Relaxed structures: In0.1875Al0.125Ga0.6875As/Al0.875Ga0.125As0.8125Sb0.1875 on GaAs(001)

Each layer is strained to the substrate's lattice, and an alloy is one quasirandom cell.

A superlattice of the two layers (Al22As43Ga21In5Sb5), relaxed in r2SCAN:
96
Lattice="7.9917 0 0 0 7.9917 0 0 0 35.0004" pbc="T T T"
In 7.986 0 0.687
Ga 0.025 3.991 0.688
In 4.007 0.1 0.803
Ga 3.973 3.929 0.821
As 1.953 3.976 2.202
As 6.038 3.974 2.16
As 1.965 0.013 2.367
As 6.032 0.015 2.376
Ga 1.948 2.041 3.701
Ga 6.046 2.053 3.692
Ga 1.972 5.947 3.669
Ga 6.018 5.935 3.654
As 3.999 2.099 5.027
As 3.998 5.892 5.024
As 7.987 5.982 5.127
As 7.99 2.004 5.175
Ga 3.996 3.996 6.53
In 3.997 7.99 6.547
Ga 0.001 4.006 6.557
Al 7.99 7.977 6.579
As 2.004 3.989 7.952
As 5.989 3.997 7.951
As 1.907 7.985 8.092
As 6.081 7.988 8.09
Al 1.983 2.041 9.43
Ga 6.007 2.046 9.427
Ga 1.987 5.935 9.428
Ga 6.005 5.942 9.427
As 3.996 2.087 10.815
As 7.991 2.104 10.849
As 3.999 5.906 10.816
As 7.989 5.888 10.849
Ga 4.007 3.999 12.328
In 3.995 7.99 12.35
In 0 -0.001 12.363
Ga 7.981 3.996 12.369
As 2.01 3.999 13.756
As 5.981 4 13.802
As 2.005 7.988 13.983
As 5.986 7.986 13.981
Ga 5.977 2.038 15.289
Ga 2.01 2.066 15.259
Ga 2.001 5.924 15.274
Ga 5.988 5.952 15.308
As 0.012 2.045 16.66
As 3.98 2.038 16.715
As 0.015 5.947 16.707
As 3.978 5.949 16.719
Al 0.094 0.024 18.022
Al 7.982 3.97 18.148
Al 3.893 7.989 18.074
Ga 4.003 3.994 18.193
As 1.971 0.028 19.576
Sb 6.012 0.024 19.579
As 1.973 3.971 19.562
As 6.018 3.965 19.615
Al 1.904 5.975 20.934
Al 1.99 2.025 21.037
Ga 6.093 5.913 21.068
Al 5.995 2.084 21.169
As 0.039 2.033 22.53
As 3.952 2.048 22.523
As 0.054 5.955 22.522
Sb 3.962 5.968 22.515
Al 0.096 7.99 23.895
Al 3.887 0.109 23.981
Al 0.023 3.992 24.007
Al 3.985 3.911 24.098
As 1.971 0.013 25.471
Sb 6.009 0.008 25.459
As 1.98 3.983 25.472
As 6.02 3.979 25.472
Al 1.984 2.012 26.897
Al 1.997 5.978 26.879
Al 6.011 2.085 27.004
Al 5.996 5.898 26.986
As 0.039 2.024 28.36
As 3.963 2.019 28.353
As 0.038 5.968 28.359
As 3.961 5.968 28.353
Al 0.089 0.012 29.732
Al 3.901 7.988 29.746
Al 0.03 3.983 29.8
Ga 3.969 3.995 29.818
As 1.984 3.979 31.244
As 6.009 3.965 31.197
As 1.985 0.029 31.266
Sb 6 0.02 31.283
Al 1.914 5.979 32.625
Al 2.002 2.032 32.724
Ga 6.083 5.863 32.707
Al 5.982 2.135 32.808
As 0.018 2.101 34.158
As 3.972 2.119 34.19
As 0.03 5.89 34.157
Sb 3.983 5.912 34.191
